Relaxed structures from a DFT study of gaseous Ta(NtBu)(NH2)3; name: triamido(tert-butylimido)tantalum

They can include metastable forms and fragments. An ion may have rearranged or come apart. Learned potentials proposed many of the starting structures.

The neutral form of Ta(NtBu)(NH2)3 (4 C, 15 H, 4 N and 1 Ta atoms, singlet), relaxed in ωB97X-D3(BJ):
24
pbc="F F F"
Ta -1.308 0.143 1.271
C 0.815 -1.442 -1.691
C 0.984 -0.104 -0.956
C 2.355 -0.051 -0.267
C 0.848 1.062 -1.947
N -0.046 0.012 0.045
H 1.583 -1.566 -2.472
H -0.178 -1.492 -2.165
H 0.901 -2.279 -0.981
H 3.172 -0.143 -1.001
H 2.446 -0.872 0.462
H 2.475 0.903 0.271
H 0.944 2.023 -1.419
H -0.139 1.033 -2.435
H 1.625 1.012 -2.728
N -2.49 -1.471 1.121
H -2.283 -2.304 0.59
H -3.449 -1.504 1.441
N -2.347 1.823 0.921
H -2.295 2.383 0.083
H -2.884 2.315 1.623
N -0.421 0.212 3.068
H -0.874 -0.045 3.935
H 0.565 0.353 3.232

The cation of Ta(NtBu)(NH2)3 (4 C, 15 H, 4 N and 1 Ta atoms, charge +1, doublet), relaxed in ωB97X-D3(BJ):
24
pbc="F F F"
Ta -1.31 0.188 1.321
C 0.488 -1.232 -1.859
C 0.996 -0.032 -1.008
C 2.269 -0.429 -0.244
C 1.222 1.195 -1.902
N -0.062 0.214 -0.095
H 1.271 -1.476 -2.593
H -0.432 -0.97 -2.4
H 0.304 -2.115 -1.229
H 3.079 -0.649 -0.955
H 2.094 -1.325 0.371
H 2.601 0.394 0.407
H 1.547 2.057 -1.3
H 0.299 1.465 -2.436
H 2.005 0.98 -2.644
N -2.183 -1.563 1.335
H -1.942 -2.361 1.912
H -3.019 -1.773 0.799
N -2.616 1.57 0.924
H -2.598 2.241 0.167
H -3.465 1.679 1.471
N -0.384 0.572 2.994
H 0.419 0.046 3.324
H -0.584 1.327 3.64

The anion of Ta(NtBu)(NH2)3 (4 C, 15 H, 4 N and 1 Ta atoms, charge -1, doublet), relaxed in ωB97X-D3(BJ):
24
pbc="F F F"
Ta -1.1 0.121 1.407
C 0.784 -1.392 -1.658
C 1.128 -0.096 -0.897
C 2.624 -0.115 -0.523
C 0.856 1.113 -1.814
N 0.335 0.001 0.287
H 1.38 -1.505 -2.583
H -0.287 -1.391 -1.919
H 0.968 -2.262 -1.007
H 3.275 -0.19 -1.415
H 2.83 -0.972 0.139
H 2.88 0.805 0.027
H 1.091 2.045 -1.276
H -0.214 1.141 -2.078
H 1.455 1.075 -2.744
N -2.671 -1.194 1.065
H -2.576 -2.193 0.947
H -3.579 -0.911 0.703
N -2.547 1.533 0.935
H -2.363 2.504 0.729
H -3.476 1.301 0.592
N -0.403 0.183 3.333
H 0.575 0.149 3.578
H -0.965 0.251 4.17
